Relaxed structures from a DFT study of W(CO)6 adsorbed on bare monoclinic ZrO2(-111)

They can include metastable forms and reference structures, such as a clean host or a free molecule. Learned potentials proposed many of the starting structures, and made any amorphous part.

A slab (C6O78WZr36), relaxed in r2SCAN+rVV10 with the first 36 atoms held:
121
Lattice="11.9703 0 0 -4.9808 11.1149 0 0 0 30" pbc="T T F"
O 8.003 3.232 5
O 2.352 6.937 5
O -3.298 10.642 5
O 10.682 0.442 5.446
O 5.032 4.147 5.446
O -0.619 7.852 5.446
O 4.436 0.532 5.537
O -1.214 4.237 5.537
O 5.106 7.942 5.537
O 8.232 0.659 5.926
Zr 9.528 2.347 5.899
O 2.582 4.364 5.926
Zr 3.877 6.052 5.899
O -3.069 8.069 5.926
Zr -1.773 9.757 5.899
O 1.8 2.027 6.142
O 8.12 5.732 6.142
O 2.47 9.437 6.142
Zr 3.832 2.599 6.155
Zr -1.819 6.304 6.155
Zr 4.501 10.009 6.155
Zr 6.307 0.128 6.431
Zr 0.589 0.353 6.428
Zr 0.657 3.833 6.431
Zr 6.909 4.058 6.428
Zr 6.976 7.538 6.431
Zr 1.258 7.763 6.428
O 5.876 2.143 6.948
O 0.226 5.848 6.948
O 6.546 9.553 6.948
O -0.562 2.257 7.149
O 5.758 5.962 7.149
O 0.108 9.667 7.149
O 8.593 3.098 7.498
O 2.943 6.803 7.498
O -2.708 10.508 7.498
O 3.773 2.966 8.143
O -1.878 6.642 8.133
O 4.447 10.371 8.137
O 6.694 0.217 8.512
O 1.046 3.913 8.525
O 7.36 7.624 8.504
O 0.248 0.315 8.742
O 6.56 4.007 8.735
O 0.911 7.71 8.739
Zr 6.207 9.48 9.049
Zr 5.527 2.077 9.062
Zr -0.094 5.769 9.054
O 4.25 0.468 9.188
O -1.39 4.17 9.25
O 4.916 7.889 9.2
Zr -0.284 2.303 9.328
Zr 6.047 6 9.284
Zr 0.399 9.701 9.286
Zr 8.611 3.602 9.511
Zr 2.962 7.307 9.524
Zr -2.678 10.996 9.483
O 9.732 1.726 9.592
O 4.099 5.434 9.605
O -1.56 9.129 9.586
Zr -2.855 7.532 9.743
Zr 8.448 0.129 9.754
Zr 2.821 3.853 9.784
O 1.804 1.884 10.077
O 8.097 5.589 10.063
O 2.457 9.3 10.06
O 7.3 1.984 10.302
O 1.657 5.681 10.308
O -4.006 9.388 10.287
O -1.105 6.651 10.638
O 4.559 2.936 10.685
O 5.251 10.376 10.668
O 6.08 6.551 11.29
O 0.43 10.231 11.297
O -0.252 2.693 11.39
O -2.403 11.037 11.613
O 8.92 3.64 11.672
O 3.24 7.354 11.671
O -3.188 7.472 11.838
O 8.114 0.044 11.851
O 2.454 3.743 11.896
Zr 1.544 1.742 12.229
Zr 7.674 2.046 12.382
Zr 7.725 5.563 12.364
Zr 2.029 5.777 12.437
Zr 2.114 9.24 12.358
Zr -3.62 9.468 12.374
O 0.852 7.581 12.54
O 6.547 3.867 12.6
Zr -1.146 7.008 12.613
O 0.263 0.188 12.725
Zr 4.528 3.304 12.721
Zr 5.192 10.722 12.651
O 0.07 5.187 12.781
O 5.785 1.52 12.921
Zr -1.312 3.61 12.918
Zr 5.124 7.266 12.895
O 6.438 8.96 12.872
Zr -0.496 10.934 12.915
O 3.984 5.367 13.168
O -1.741 9.076 13.246
O 9.573 1.65 13.251
O 3.312 1.665 13.295
O -2.369 5.481 13.313
O 3.993 9.172 13.343
O 6.652 6.38 13.793
O 1.019 10.036 13.8
O 0.559 2.649 13.901
O 1.885 6.265 14.841
C 0.283 3.251 15.046
O -0.927 3.645 15.086
O 4.583 3.334 15.151
C 1.837 5.399 15.637
C 3.526 3.409 15.658
W 1.808 3.674 16.601
O 1.69 0.492 16.698
C 1.728 1.633 16.787
C 0.158 4.076 17.822
C 2.931 4.152 18.231
O -0.694 4.33 18.531
O 3.539 4.442 19.157

A slab (C6O78WZr36), relaxed in r2SCAN+rVV10 with the first 36 atoms held:
121
Lattice="11.9703 0 0 -4.9808 11.1149 0 0 0 30" pbc="T T F"
O 8.003 3.232 5
O 2.352 6.937 5
O -3.298 10.642 5
O 10.682 0.442 5.446
O 5.032 4.147 5.446
O -0.619 7.852 5.446
O 4.436 0.532 5.537
O -1.214 4.237 5.537
O 5.106 7.942 5.537
O 8.232 0.659 5.926
Zr 9.528 2.347 5.899
O 2.582 4.364 5.926
Zr 3.877 6.052 5.899
O -3.069 8.069 5.926
Zr -1.773 9.757 5.899
O 1.8 2.027 6.142
O 8.12 5.732 6.142
O 2.47 9.437 6.142
Zr 3.832 2.599 6.155
Zr -1.819 6.304 6.155
Zr 4.501 10.009 6.155
Zr 6.307 0.128 6.431
Zr 0.589 0.353 6.428
Zr 0.657 3.833 6.431
Zr 6.909 4.058 6.428
Zr 6.976 7.538 6.431
Zr 1.258 7.763 6.428
O 5.876 2.143 6.948
O 0.226 5.848 6.948
O 6.546 9.553 6.948
O -0.562 2.257 7.149
O 5.758 5.962 7.149
O 0.108 9.667 7.149
O 8.593 3.098 7.498
O 2.943 6.803 7.498
O -2.708 10.508 7.498
O 3.77 2.936 8.135
O -1.879 6.66 8.144
O 4.445 10.352 8.135
O 6.689 0.209 8.517
O 1.039 3.921 8.51
O 7.37 7.625 8.519
O 0.239 0.296 8.734
O 6.562 4.014 8.738
O 0.914 7.72 8.742
Zr 5.545 2.072 9.047
Zr 6.219 9.474 9.048
Zr -0.12 5.786 9.063
O 4.257 0.469 9.248
O -1.4 4.181 9.211
O 4.93 7.876 9.214
Zr -0.274 2.293 9.282
Zr 6.049 6.004 9.316
Zr 0.38 9.707 9.328
Zr 8.614 3.614 9.516
Zr 2.979 7.284 9.486
Zr -2.689 11.012 9.513
O 9.738 1.725 9.58
O 4.086 5.42 9.577
O -1.57 9.138 9.594
Zr 8.463 0.148 9.735
Zr 2.794 3.826 9.748
Zr -2.837 7.527 9.783
O 1.773 1.883 10.056
O 8.097 5.598 10.082
O 2.474 9.284 10.058
O 7.296 1.984 10.284
O 1.655 5.689 10.288
O -3.999 9.387 10.312
O 4.569 2.961 10.655
O -1.074 6.668 10.686
O 5.246 10.367 10.654
O -0.278 2.776 11.302
O 6.036 6.464 11.353
O 0.425 10.125 11.378
O 8.886 3.62 11.647
O 3.268 7.343 11.646
O -2.393 11.064 11.673
O 8.104 0.042 11.819
O 2.435 3.744 11.827
O -3.196 7.441 11.883
Zr 2.212 9.151 12.209
Zr 1.401 1.852 12.368
Zr 7.672 2.043 12.37
Zr 7.744 5.523 12.38
Zr 2.028 5.754 12.364
Zr -3.624 9.453 12.387
O 0.226 0.156 12.643
Zr 4.505 3.306 12.635
Zr 5.19 10.727 12.634
O 6.543 3.835 12.696
Zr -1.139 6.998 12.726
O 0.936 7.586 12.682
O 5.741 1.477 12.843
O 0.113 5.22 12.824
Zr -1.208 3.554 12.901
O 6.437 8.934 12.927
Zr -0.634 11.031 12.926
Zr 5.141 7.235 13.016
O 3.918 5.301 13.2
O -1.727 9.071 13.211
O 9.543 1.643 13.254
O 3.288 1.777 13.327
O -2.345 5.413 13.336
O 3.989 9.191 13.278
O 0.318 2.666 13.798
O 6.688 6.351 13.836
O 1.234 10.083 13.857
O -0.632 7.026 15.096
C 0.678 10.04 15.062
O -0.389 10.735 15.097
O 3.909 7.284 15.213
C 2.987 7.843 15.675
C 0.149 7.574 15.776
W 1.5 8.745 16.644
O 8.501 0.089 16.803
C 2.807 10.309 16.855
C 0.12 9.613 17.932
C 2.038 7.58 18.227
O -0.61 10.054 18.686
O 2.314 6.922 19.124

A slab (C6O78WZr36), relaxed in r2SCAN+rVV10 with the first 36 atoms held:
121
Lattice="11.9703 0 0 -4.9808 11.1149 0 0 0 30" pbc="T T F"
O 8.003 3.232 5
O 2.352 6.937 5
O -3.298 10.642 5
O 10.682 0.442 5.446
O 5.032 4.147 5.446
O -0.619 7.852 5.446
O 4.436 0.532 5.537
O -1.214 4.237 5.537
O 5.106 7.942 5.537
O 8.232 0.659 5.926
Zr 9.528 2.347 5.899
O 2.582 4.364 5.926
Zr 3.877 6.052 5.899
O -3.069 8.069 5.926
Zr -1.773 9.757 5.899
O 1.8 2.027 6.142
O 8.12 5.732 6.142
O 2.47 9.437 6.142
Zr 3.832 2.599 6.155
Zr -1.819 6.304 6.155
Zr 4.501 10.009 6.155
Zr 6.307 0.128 6.431
Zr 0.589 0.353 6.428
Zr 0.657 3.833 6.431
Zr 6.909 4.058 6.428
Zr 6.976 7.538 6.431
Zr 1.258 7.763 6.428
O 5.876 2.143 6.948
O 0.226 5.848 6.948
O 6.546 9.553 6.948
O -0.562 2.257 7.149
O 5.758 5.962 7.149
O 0.108 9.667 7.149
O 8.593 3.098 7.498
O 2.943 6.803 7.498
O -2.708 10.508 7.498
O 3.775 2.956 8.134
O -1.886 6.639 8.136
O 4.441 10.362 8.144
O 6.7 0.206 8.517
O 1.032 3.91 8.517
O 7.359 7.63 8.506
O 0.243 0.31 8.733
O 6.562 4.004 8.737
O 0.918 7.716 8.737
Zr 6.202 9.476 9.049
Zr 5.54 2.067 9.054
Zr -0.104 5.78 9.071
O 4.262 0.467 9.201
O 4.911 7.888 9.211
Zr -0.292 2.292 9.31
O -1.392 4.174 9.285
Zr 6.051 6.005 9.28
Zr 0.399 9.697 9.292
Zr 8.602 3.593 9.507
Zr 2.957 7.292 9.543
Zr -2.677 11 9.476
O 9.72 1.72 9.57
O 4.107 5.428 9.601
O -1.567 9.147 9.561
Zr 2.805 3.865 9.745
Zr 8.446 0.121 9.775
Zr -2.845 7.546 9.756
O 1.795 1.887 10.059
O 8.101 5.59 10.069
O 2.458 9.286 10.097
O 7.292 1.968 10.32
O 1.653 5.678 10.303
O -4.002 9.403 10.292
O -1.077 6.741 10.633
O 4.551 2.923 10.657
O 5.257 10.383 10.677
O 6.084 6.58 11.28
O 0.412 10.167 11.326
O -0.274 2.624 11.381
O -2.388 11.066 11.611
O 8.918 3.605 11.652
O 3.216 7.304 11.703
O 2.463 3.727 11.83
O 8.106 0.04 11.879
O -3.181 7.488 11.855
Zr 1.559 1.755 12.212
Zr 7.709 5.567 12.346
Zr 7.675 2.037 12.42
Zr 2.108 9.197 12.387
Zr -3.614 9.492 12.379
O 6.532 3.873 12.503
O -0.036 5.153 12.546
Zr 2.007 5.69 12.508
Zr 4.525 3.314 12.639
Zr -1.152 7.004 12.653
O 0.893 7.506 12.744
Zr 5.206 10.714 12.661
O 0.285 0.211 12.769
Zr -1.337 3.588 12.833
Zr 5.117 7.261 12.888
O 6.445 8.964 12.879
Zr -0.495 10.931 12.935
O 5.785 1.542 12.961
O 9.632 1.623 13.229
O 4.032 5.329 13.17
O 3.317 1.717 13.33
O -2.393 5.46 13.263
O -1.751 9.131 13.256
O 3.992 9.155 13.346
O 6.647 6.371 13.787
O 1.024 10.05 13.816
O 0.585 2.832 13.856
O 1.679 4.657 14.491
C 0.736 3.847 14.704
O 8.287 3.382 15.012
O -0.825 6.881 15.127
C 9.355 3.613 15.419
C -0.867 5.856 15.677
O 11.397 0.782 16.204
C -0.663 1.917 16.323
W -0.839 3.96 16.291
C 0.795 4.241 17.54
C 10.001 4.193 17.967
O 1.67 4.396 18.252
O 9.386 4.361 18.918

A slab (C6O78WZr36), relaxed in r2SCAN+rVV10 with the first 36 atoms held:
121
Lattice="11.9703 0 0 -4.9808 11.1149 0 0 0 30" pbc="T T F"
O 8.003 3.232 5
O 2.352 6.937 5
O -3.298 10.642 5
O 10.682 0.442 5.446
O 5.032 4.147 5.446
O -0.619 7.852 5.446
O 4.436 0.532 5.537
O -1.214 4.237 5.537
O 5.106 7.942 5.537
O 8.232 0.659 5.926
Zr 9.528 2.347 5.899
O 2.582 4.364 5.926
Zr 3.877 6.052 5.899
O -3.069 8.069 5.926
Zr -1.773 9.757 5.899
O 1.8 2.027 6.142
O 8.12 5.732 6.142
O 2.47 9.437 6.142
Zr 3.832 2.599 6.155
Zr -1.819 6.304 6.155
Zr 4.501 10.009 6.155
Zr 6.307 0.128 6.431
Zr 0.589 0.353 6.428
Zr 0.657 3.833 6.431
Zr 6.909 4.058 6.428
Zr 6.976 7.538 6.431
Zr 1.258 7.763 6.428
O 5.876 2.143 6.948
O 0.226 5.848 6.948
O 6.546 9.553 6.948
O -0.562 2.257 7.149
O 5.758 5.962 7.149
O 0.108 9.667 7.149
O 8.593 3.098 7.498
O 2.943 6.803 7.498
O -2.708 10.508 7.498
O 3.775 2.956 8.134
O -1.886 6.639 8.136
O 4.441 10.362 8.144
O 6.701 0.206 8.517
O 1.032 3.91 8.517
O 7.359 7.63 8.506
O 0.243 0.31 8.733
O 6.561 4.004 8.737
O 0.918 7.715 8.737
Zr 6.202 9.476 9.049
Zr 5.54 2.067 9.054
Zr -0.104 5.78 9.071
O 4.262 0.467 9.201
O 4.911 7.887 9.211
Zr -0.292 2.291 9.309
O -1.393 4.173 9.285
Zr 6.051 6.005 9.28
Zr 0.4 9.696 9.292
Zr 8.601 3.592 9.507
Zr 2.956 7.292 9.543
Zr -2.676 10.999 9.476
O 9.72 1.719 9.569
O 4.107 5.428 9.601
O -1.567 9.147 9.56
Zr 2.805 3.865 9.745
Zr 8.446 0.12 9.776
Zr -2.845 7.546 9.756
O 1.796 1.887 10.058
O 8.101 5.59 10.068
O 2.458 9.285 10.097
O 7.292 1.967 10.32
O 1.653 5.678 10.304
O -4.002 9.402 10.292
O -1.076 6.741 10.633
O 4.55 2.922 10.657
O 5.257 10.383 10.677
O 6.083 6.58 11.28
O 0.411 10.165 11.326
O -0.273 2.623 11.379
O -2.387 11.064 11.611
O 8.917 3.604 11.651
O 3.215 7.303 11.703
O 2.463 3.726 11.83
O 8.105 0.039 11.879
O -3.181 7.487 11.855
Zr 1.56 1.754 12.209
Zr 7.709 5.566 12.346
Zr 7.675 2.036 12.421
Zr 2.108 9.196 12.387
Zr -3.614 9.491 12.38
O 6.53 3.873 12.498
O -0.036 5.152 12.545
Zr 2.007 5.689 12.509
Zr 4.525 3.313 12.638
Zr -1.152 7.003 12.654
O 0.893 7.504 12.749
Zr 5.207 10.713 12.661
O 0.286 0.21 12.767
Zr -1.337 3.587 12.831
Zr 5.117 7.26 12.889
O 6.446 8.963 12.88
Zr -0.495 10.93 12.936
O 5.786 1.542 12.962
O 9.635 1.62 13.225
O 4.031 5.328 13.172
O 3.317 1.716 13.329
O -2.393 5.459 13.262
O -1.751 9.129 13.258
O 3.992 9.153 13.346
O 6.647 6.369 13.787
O 1.025 10.049 13.816
O 0.587 2.83 13.851
O 1.672 4.657 14.495
C 0.732 3.843 14.701
O 8.276 3.37 14.992
O -0.831 6.864 15.139
C 9.343 3.598 15.404
C -0.876 5.838 15.685
O 11.38 0.759 16.138
C -0.679 1.892 16.279
W -0.853 3.934 16.282
C 0.779 4.19 17.54
C 9.983 4.123 17.96
O 1.653 4.326 18.256
O 9.365 4.257 18.915
